Relaxed structures: R-3m As(0001) on I-42d MgGeP2(110)

7 cells of As(0001) on 2 of MgGeP2(110), with [10-10] along [1-11]; the film is strained by +2.4% and −2.2% in the plane and +0.5% along its normal. The learned potential PET-MAD placed the film on the substrate, for up to three pairs of terminations. DFT then relaxed up to 6 Å on each side of the interface, with the rest of the substrate held and the rest of the film rigid, and the same atoms of each slab alone.

The interface (As56Ge18Mg18P36), relaxed in r2SCAN+rVV10:
128
Lattice="6.6733 0 0 3.221 12.8923 0 0 0 44.8" pbc="T T F"
P 4.838 3.839 6.745
P 3.112 10.285 6.745
P 2.571 0.843 7.117
P 7.518 7.289 7.117
Mg 5.187 6.226 7.422
Mg 3.461 12.672 7.422
Ge 2.943 3.086 7.548
Ge 7.89 9.532 7.548
P 1.49 4.101 9.001
P 6.437 10.548 9.001
Mg 5.795 3.228 9.055
Ge 1.638 6.43 9.133
Mg 4.069 9.674 9.055
Ge 6.585 12.876 9.133
P 5.569 0.72 9.318
P 3.842 7.166 9.318
P 2.239 0.699 11.061
P 7.186 7.145 11.061
Mg 2.468 3.22 11.204
Ge 4.971 6.443 11.215
Mg 7.415 9.666 11.204
Ge 3.245 12.889 11.215
P 4.855 4.115 11.287
P 3.129 10.561 11.287
P 5.698 0.903 13.107
P 3.972 7.349 13.107
Mg 3.337 0 13.229
Ge 5.81 3.223 13.229
Mg 1.611 6.446 13.229
Ge 4.084 9.669 13.229
P 1.349 3.932 13.352
P 6.296 10.378 13.352
P 4.686 3.932 15.138
P 2.96 10.378 15.138
Mg 0 0 15.261
Ge 2.474 3.223 15.261
Mg 4.947 6.446 15.261
Ge 7.421 9.669 15.261
P 2.361 0.903 15.383
P 7.309 7.349 15.383
P 1.498 4.126 17.17
P 6.445 10.572 17.17
Ge 3.337 0 17.292
Mg 5.81 3.223 17.292
Ge 1.611 6.446 17.292
Mg 4.084 9.669 17.292
P 5.549 0.709 17.415
P 3.823 7.155 17.415
P 2.215 0.68 19.25
P 7.152 7.165 19.181
Ge 6.654 -0.001 19.348
Mg 2.463 3.192 19.307
Ge 4.954 6.43 19.311
Mg 7.416 9.689 19.32
P 4.813 4.109 19.448
P 3.106 10.576 19.419
P 3.976 7.34 21.197
P 5.684 0.892 21.305
Mg 8.276 6.46 21.317
Ge 4.098 9.658 21.312
Ge 5.788 3.221 21.361
P 1.31 3.941 21.43
Mg 3.311 0.025 21.48
P 6.305 10.413 21.494
Ge 7.68 9.275 22.931
P 4.58 4.042 23.221
P 3.085 10.209 23.305
Ge 2.316 3.222 23.377
Mg 5.086 6.618 23.352
Mg 9.801 12.757 23.467
P 7.518 7.193 23.577
P 2.247 0.909 23.7
As 5.511 2.809 25.082
As 2.241 4.686 25.386
As 5.949 10.15 25.944
As 2.444 0.931 26.066
As 5.656 6.61 26.065
As 2.644 8.291 26.099
As 9.25 12.126 26.147
As 6.739 4.398 26.6
As 3.579 3.033 26.686
As 7.027 12 27.24
As 7.065 8.336 27.276
As 3.759 10.203 27.298
As 6.938 1.158 27.35
As 3.664 6.518 27.526
As 4.847 8.348 29.502
As 5.01 1.045 29.562
As 1.619 2.884 29.58
As 4.93 4.741 29.582
As 8.259 6.566 29.587
As 8.193 10.262 29.58
As 4.864 12.099 29.567
As 2.766 1.05 30.849
As 6.086 2.892 30.849
As 2.733 4.734 30.849
As 6.053 6.575 30.849
As 2.7 8.417 30.849
As 6.02 10.259 30.849
As 9.341 12.101 30.849
As 0.535 1.047 33.157
As 3.855 2.889 33.157
As 7.175 4.731 33.157
As 3.822 6.573 33.157
As 7.142 8.414 33.157
As 3.789 10.256 33.157
As 7.109 12.098 33.157
As 5.001 1.052 34.431
As 1.648 2.893 34.431
As 4.968 4.735 34.431
As 8.288 6.577 34.431
As 4.935 8.419 34.431
As 8.255 10.26 34.431
As 4.902 12.102 34.431
As 2.844 1.061 36.753
As 6.164 2.902 36.753
As 2.811 4.744 36.753
As 6.131 6.586 36.753
As 2.778 8.428 36.753
As 6.098 10.269 36.753
As 9.418 12.111 36.753
As 0.635 1.065 38.045
As 3.955 2.907 38.045
As 7.275 4.749 38.045
As 3.922 6.59 38.045
As 7.242 8.432 38.045
As 3.889 10.274 38.045
As 7.209 12.116 38.045

The strained slab of R-3m As(0001) alone (As56), relaxed in r2SCAN+rVV10:
56
Lattice="6.6733 0 0 3.221 12.8923 0 0 0 25.6" pbc="T T F"
As 2.62 1.017 6.756
As 5.938 2.857 6.755
As 2.586 4.701 6.756
As 5.906 6.542 6.756
As 2.551 8.385 6.757
As 5.874 10.224 6.756
As 9.193 12.068 6.756
As 0.409 1.023 8.047
As 3.73 2.864 8.049
As 7.049 4.704 8.048
As 3.696 6.548 8.048
As 3.664 10.23 8.048
As 6.984 12.071 8.05
As 7.015 8.386 8.051
As 4.929 1.03 10.371
As 1.575 2.871 10.371
As 4.896 4.713 10.37
As 8.216 6.555 10.371
As 4.862 8.397 10.371
As 8.183 10.238 10.371
As 4.829 12.079 10.371
As 2.722 1.034 11.648
As 6.042 2.875 11.648
As 2.689 4.717 11.648
As 6.009 6.559 11.648
As 2.656 8.401 11.648
As 5.976 10.242 11.648
As 9.296 12.084 11.648
As 0.491 1.031 13.956
As 3.811 2.873 13.956
As 7.131 4.714 13.956
As 3.778 6.556 13.956
As 7.098 8.398 13.956
As 3.745 10.24 13.956
As 7.065 12.081 13.956
As 4.956 1.035 15.231
As 1.603 2.877 15.231
As 4.923 4.719 15.231
As 8.243 6.56 15.231
As 4.89 8.402 15.231
As 8.21 10.244 15.231
As 4.857 12.086 15.231
As 2.8 1.044 17.553
As 6.12 2.886 17.553
As 2.767 4.728 17.553
As 6.087 6.569 17.553
As 2.734 8.411 17.553
As 6.054 10.253 17.553
As 9.374 12.095 17.553
As 0.591 1.049 18.845
As 3.911 2.89 18.845
As 7.231 4.732 18.845
As 3.878 6.574 18.845
As 7.198 8.416 18.845
As 3.845 10.258 18.845
As 7.165 12.099 18.845
